Relaxed surfaces of Mn2Al5 (Cmcm)

Miller indices refer to the conventional cell with roughly a = 3.9 Å, b = 27.0 Å, c = 3.9 Å. A slab's termination, or an adsorbate's site, needn't be the most stable one. Unless it was free, the lattice is the bulk crystal's, which may come from another functional.

A (010) slab (10 Al and 4 Mn atoms, net moment 0.6 μB), relaxed in r2SCAN:
14
Lattice="3.8859 0 0 0 3.8935 0 0 0 25.8058" pbc="T T F"
Al 2.914 0 7.161
Al 0.971 1.947 7.162
Al 0.971 0 9.122
Mn 2.914 1.947 9.164
Al 2.914 0 11.103
Al 0.971 1.947 11.102
Mn 0.971 0 12.917
Mn 2.914 1.947 12.889
Al 2.914 0 14.704
Al 0.971 1.947 14.703
Mn 0.971 0 16.642
Al 2.914 1.947 16.683
Al 2.914 0 18.643
Al 0.971 1.947 18.645

A (010) slab with H added as an adsorbate (40 Al, 1 H and 16 Mn atoms, net moment 2.1 μB), relaxed in r2SCAN with the first 32 atoms held:
57
Lattice="0 7.7869 0 -7.7719 -3.8935 0 0 0 25.8058" pbc="T T F"
Al -6.8 -1.947 5.912
Al -4.857 0 5.911
Al -0.971 0 5.911
Al -6.8 1.947 5.912
Al -2.914 1.947 5.912
Al -4.857 3.893 5.911
Al -0.971 3.893 5.911
Al -2.914 5.84 5.912
Mn -4.857 -1.947 7.914
Al -6.8 0 7.872
Al -2.914 0 7.872
Mn -4.857 1.947 7.914
Mn -0.971 1.947 7.914
Al -6.8 3.893 7.872
Al -2.914 3.893 7.872
Mn -0.971 5.84 7.914
Al -6.8 -1.947 9.852
Al -4.857 0 9.853
Al -0.971 0 9.853
Al -6.8 1.947 9.852
Al -2.914 1.947 9.852
Al -4.857 3.893 9.853
Al -0.971 3.893 9.853
Al -2.914 5.84 9.852
Mn -4.857 -1.947 11.639
Mn -4.857 1.947 11.639
Mn -0.971 1.947 11.639
Mn -0.971 5.84 11.639
Mn -6.8 0 11.667
Mn -2.914 0 11.667
Mn -6.8 3.893 11.667
Mn -2.914 3.893 11.667
Al -6.796 -1.943 13.449
Al -0.975 0 13.45
Al -6.798 1.945 13.447
Al -4.855 3.898 13.447
Al -0.971 3.894 13.448
Al -4.856 -0.003 13.456
Al -2.917 1.946 13.45
Al -2.918 5.841 13.454
Mn -6.792 0 15.42
Mn -2.912 0.007 15.384
Al -4.858 1.966 15.428
Al -0.955 1.959 15.421
Mn -6.817 3.879 15.351
Mn -2.908 3.9 15.411
Al -0.965 5.837 15.423
Al -4.86 -1.951 15.45
Al -6.813 -1.983 17.395
Al -4.811 0.026 17.395
Al -0.967 0.01 17.351
Al -6.804 1.95 17.391
Al -2.901 1.973 17.367
Al -4.895 3.883 17.4
Al -0.959 3.893 17.407
Al -2.899 5.874 17.403
H -3.914 -0.986 18.526

A (010) slab with H added as an adsorbate (40 Al, 1 H and 16 Mn atoms, net moment 1.8 μB), relaxed in r2SCAN with the first 32 atoms held:
57
Lattice="0 7.7869 0 -7.7719 -3.8935 0 0 0 25.8058" pbc="T T F"
Al -6.8 -1.947 5.912
Al -4.857 0 5.911
Al -0.971 0 5.911
Al -6.8 1.947 5.912
Al -2.914 1.947 5.912
Al -4.857 3.893 5.911
Al -0.971 3.893 5.911
Al -2.914 5.84 5.912
Mn -4.857 -1.947 7.914
Al -6.8 0 7.872
Al -2.914 0 7.872
Mn -4.857 1.947 7.914
Mn -0.971 1.947 7.914
Al -6.8 3.893 7.872
Al -2.914 3.893 7.872
Mn -0.971 5.84 7.914
Al -6.8 -1.947 9.852
Al -4.857 0 9.853
Al -0.971 0 9.853
Al -6.8 1.947 9.852
Al -2.914 1.947 9.852
Al -4.857 3.893 9.853
Al -0.971 3.893 9.853
Al -2.914 5.84 9.852
Mn -4.857 -1.947 11.639
Mn -4.857 1.947 11.639
Mn -0.971 1.947 11.639
Mn -0.971 5.84 11.639
Mn -6.8 0 11.667
Mn -2.914 0 11.667
Mn -6.8 3.893 11.667
Mn -2.914 3.893 11.667
Al -2.912 1.947 13.435
Al -2.917 5.84 13.435
Al -6.801 -1.947 13.469
Al -4.861 -0.005 13.453
Al -0.968 0.005 13.454
Al -6.8 1.947 13.461
Al -4.861 3.898 13.453
Al -0.968 3.889 13.454
Mn -2.915 0 15.334
Mn -2.915 3.893 15.334
Al -4.838 -1.947 15.449
Al -4.825 1.947 15.412
Al -0.99 1.947 15.45
Al -1.004 5.84 15.412
Mn -6.8 -0.009 15.455
Mn -6.8 3.903 15.455
Al -6.798 -1.947 17.389
Al -1.039 -0.054 17.36
Al -4.789 0.054 17.36
Al -6.801 1.947 17.39
Al -2.862 1.947 17.417
Al -4.789 3.839 17.36
Al -1.039 3.948 17.36
Al -2.966 5.84 17.416
H -6.806 -1.947 18.985

A (010) slab with N added as an adsorbate (40 Al, 16 Mn and 1 N atoms, net moment 1.9 μB), relaxed in r2SCAN with the first 32 atoms held:
57
Lattice="0 7.7869 0 -7.7719 -3.8935 0 0 0 25.8058" pbc="T T F"
Al -6.8 -1.947 5.912
Al -4.857 0 5.911
Al -0.971 0 5.911
Al -6.8 1.947 5.912
Al -2.914 1.947 5.912
Al -4.857 3.893 5.911
Al -0.971 3.893 5.911
Al -2.914 5.84 5.912
Mn -4.857 -1.947 7.914
Al -6.8 0 7.872
Al -2.914 0 7.872
Mn -4.857 1.947 7.914
Mn -0.971 1.947 7.914
Al -6.8 3.893 7.872
Al -2.914 3.893 7.872
Mn -0.971 5.84 7.914
Al -6.8 -1.947 9.852
Al -4.857 0 9.853
Al -0.971 0 9.853
Al -6.8 1.947 9.852
Al -2.914 1.947 9.852
Al -4.857 3.893 9.853
Al -0.971 3.893 9.853
Al -2.914 5.84 9.852
Mn -4.857 -1.947 11.639
Mn -4.857 1.947 11.639
Mn -0.971 1.947 11.639
Mn -0.971 5.84 11.639
Mn -6.8 0 11.667
Mn -2.914 0 11.667
Mn -6.8 3.893 11.667
Mn -2.914 3.893 11.667
Al -6.795 -1.947 13.441
Al -4.858 0 13.449
Al -0.971 -0.003 13.439
Al -6.793 1.947 13.442
Al -2.92 1.947 13.44
Al -4.857 3.893 13.449
Al -0.971 3.897 13.44
Al -2.922 5.84 13.442
Al -4.883 -1.947 15.434
Mn -6.788 0.006 15.394
Mn -2.927 -0.006 15.393
Al -4.832 1.947 15.434
Al -0.972 1.947 15.378
Mn -6.788 3.887 15.393
Mn -2.927 3.9 15.393
Al -0.972 5.84 15.392
Al -0.972 -0.028 17.3
Al -6.811 1.947 17.335
Al -0.972 3.921 17.3
Al -2.904 5.84 17.336
Al -6.86 -1.947 17.4
Al -4.858 0 17.43
Al -2.855 1.947 17.4
Al -4.857 3.894 17.43
N -0.971 5.84 17.814

A (010) slab with N added as an adsorbate (40 Al, 16 Mn and 1 N atoms, net moment 2.1 μB), relaxed in r2SCAN with the first 32 atoms held:
57
Lattice="0 7.7869 0 -7.7719 -3.8935 0 0 0 25.8058" pbc="T T F"
Al -6.8 -1.947 5.912
Al -4.857 0 5.911
Al -0.971 0 5.911
Al -6.8 1.947 5.912
Al -2.914 1.947 5.912
Al -4.857 3.893 5.911
Al -0.971 3.893 5.911
Al -2.914 5.84 5.912
Mn -4.857 -1.947 7.914
Al -6.8 0 7.872
Al -2.914 0 7.872
Mn -4.857 1.947 7.914
Mn -0.971 1.947 7.914
Al -6.8 3.893 7.872
Al -2.914 3.893 7.872
Mn -0.971 5.84 7.914
Al -6.8 -1.947 9.852
Al -4.857 0 9.853
Al -0.971 0 9.853
Al -6.8 1.947 9.852
Al -2.914 1.947 9.852
Al -4.857 3.893 9.853
Al -0.971 3.893 9.853
Al -2.914 5.84 9.852
Mn -4.857 -1.947 11.639
Mn -4.857 1.947 11.639
Mn -0.971 1.947 11.639
Mn -0.971 5.84 11.639
Mn -6.8 0 11.667
Mn -2.914 0 11.667
Mn -6.8 3.893 11.667
Mn -2.914 3.893 11.667
Al -6.8 -1.947 13.45
Al -6.8 1.947 13.45
Al -4.856 3.893 13.445
Al -0.973 3.893 13.445
Al -4.856 0 13.459
Al -0.973 0 13.459
Al -2.914 1.938 13.45
Al -2.914 5.849 13.45
Al -4.885 -1.969 15.443
Mn -6.813 0 15.422
Mn -2.914 0 15.352
Al -4.885 1.969 15.443
Al -0.944 1.969 15.443
Mn -6.787 3.893 15.422
Mn -2.914 3.893 15.386
Al -0.944 5.818 15.443
Al -4.863 0 17.416
Al -0.966 0 17.416
Al -2.914 1.964 17.408
Al -2.914 5.823 17.408
Al -6.8 -1.947 17.457
Al -6.8 1.947 17.457
Al -4.87 3.893 17.459
Al -0.959 3.893 17.459
N -2.914 0 17.695

A (010) slab (40 Al and 16 Mn atoms, net moment 2.6 μB), relaxed in r2SCAN with the first 32 atoms held:
56
Lattice="0 7.7869 0 -7.7719 -3.8935 0 0 0 25.8058" pbc="T T F"
Al -6.8 -1.947 5.912
Al -4.857 0 5.911
Al -0.971 0 5.911
Al -6.8 1.947 5.912
Al -2.914 1.947 5.912
Al -4.857 3.893 5.911
Al -0.971 3.893 5.911
Al -2.914 5.84 5.912
Mn -4.857 -1.947 7.914
Al -6.8 0 7.872
Al -2.914 0 7.872
Mn -4.857 1.947 7.914
Mn -0.971 1.947 7.914
Al -6.8 3.893 7.872
Al -2.914 3.893 7.872
Mn -0.971 5.84 7.914
Al -6.8 -1.947 9.852
Al -4.857 0 9.853
Al -0.971 0 9.853
Al -6.8 1.947 9.852
Al -2.914 1.947 9.852
Al -4.857 3.893 9.853
Al -0.971 3.893 9.853
Al -2.914 5.84 9.852
Mn -4.857 -1.947 11.639
Mn -4.857 1.947 11.639
Mn -0.971 1.947 11.639
Mn -0.971 5.84 11.639
Mn -6.8 0 11.667
Mn -2.914 0 11.667
Mn -6.8 3.893 11.667
Mn -2.914 3.893 11.667
Al -6.801 -1.947 13.449
Al -4.858 0 13.45
Al -6.8 1.947 13.45
Al -2.914 1.947 13.449
Al -4.857 3.893 13.45
Al -2.914 5.84 13.45
Al -0.971 0 13.45
Al -0.971 3.894 13.45
Al -4.858 -1.947 15.431
Mn -6.801 0 15.395
Mn -2.915 0 15.394
Al -4.857 1.947 15.431
Al -0.972 1.947 15.431
Mn -6.801 3.893 15.394
Mn -2.914 3.894 15.394
Al -0.972 5.84 15.431
Al -6.801 -1.947 17.397
Al -4.858 0 17.399
Al -0.972 0 17.399
Al -6.801 1.947 17.396
Al -2.914 1.947 17.397
Al -4.857 3.894 17.399
Al -0.972 3.893 17.398
Al -2.913 5.84 17.396
